Relaxed surfaces of VC2Ti2B (Cmcm)

Miller indices refer to the conventional cell with roughly a = 3.1 Å, b = 25.3 Å, c = 3.0 Å. A slab's termination, or an adsorbate's site, needn't be the most stable one. Unless it was free, the lattice is the bulk crystal's, which may come from another functional.

A (010) slab (2 B, 4 C, 4 Ti and 2 V atoms), relaxed in RPBE:
12
Lattice="3.0496 0 0 0 3.0999 0 0 0 25.4192" pbc="T T F"
C 2.287 1.55 7.351
Ti 0.762 0 7.48
C 0.762 0 9.576
Ti 2.287 1.55 9.562
V 0.762 0 11.572
B 2.287 1.55 12.163
B 0.762 1.55 13.256
V 2.287 0 13.847
C 2.287 0 15.844
Ti 0.762 1.55 15.857
Ti 2.287 0 17.939
C 0.762 1.55 18.068

A (010) slab with H added as an adsorbate (8 B, 16 C, 1 H, 16 Ti and 8 V atoms), relaxed in RPBE with the first 24 atoms held:
49
Lattice="0 6.1998 0 -6.0992 -3.0999 0 0 0 25.4192" pbc="T T F"
C -3.812 -1.55 6.101
C -3.812 1.55 6.101
C -0.762 1.55 6.101
C -0.762 4.65 6.101
Ti -5.337 0 6.23
Ti -2.287 0 6.23
Ti -5.337 3.1 6.23
Ti -2.287 3.1 6.23
Ti -3.812 -1.55 8.312
C -5.337 0 8.326
C -2.287 0 8.326
Ti -3.812 1.55 8.312
Ti -0.762 1.55 8.312
C -5.337 3.1 8.326
C -2.287 3.1 8.326
Ti -0.762 4.65 8.312
V -5.337 0 10.322
V -2.287 0 10.322
V -5.337 3.1 10.322
V -2.287 3.1 10.322
B -3.812 -1.55 10.913
B -3.812 1.55 10.913
B -0.762 1.55 10.913
B -0.762 4.65 10.913
B -5.337 -1.549 12.003
B -5.337 1.55 12.003
B -2.287 1.551 12.011
B -2.287 4.65 12.011
V -3.812 -0.002 12.597
V -0.762 0.004 12.597
V -3.813 3.104 12.597
V -0.762 3.098 12.597
Ti -5.337 -1.548 14.634
C -3.816 0 14.601
C -0.759 0.005 14.601
Ti -5.337 1.553 14.608
Ti -2.286 1.553 14.571
C -3.815 3.105 14.601
C -0.759 3.1 14.601
Ti -2.289 4.653 14.571
Ti -3.781 0.038 16.665
Ti -0.793 -0.03 16.665
Ti -3.781 3.07 16.665
Ti -0.793 3.138 16.665
C -5.337 1.555 16.795
C -2.295 1.554 16.814
C -2.28 4.654 16.814
C -5.337 -1.545 16.875
H -5.337 -1.571 17.995
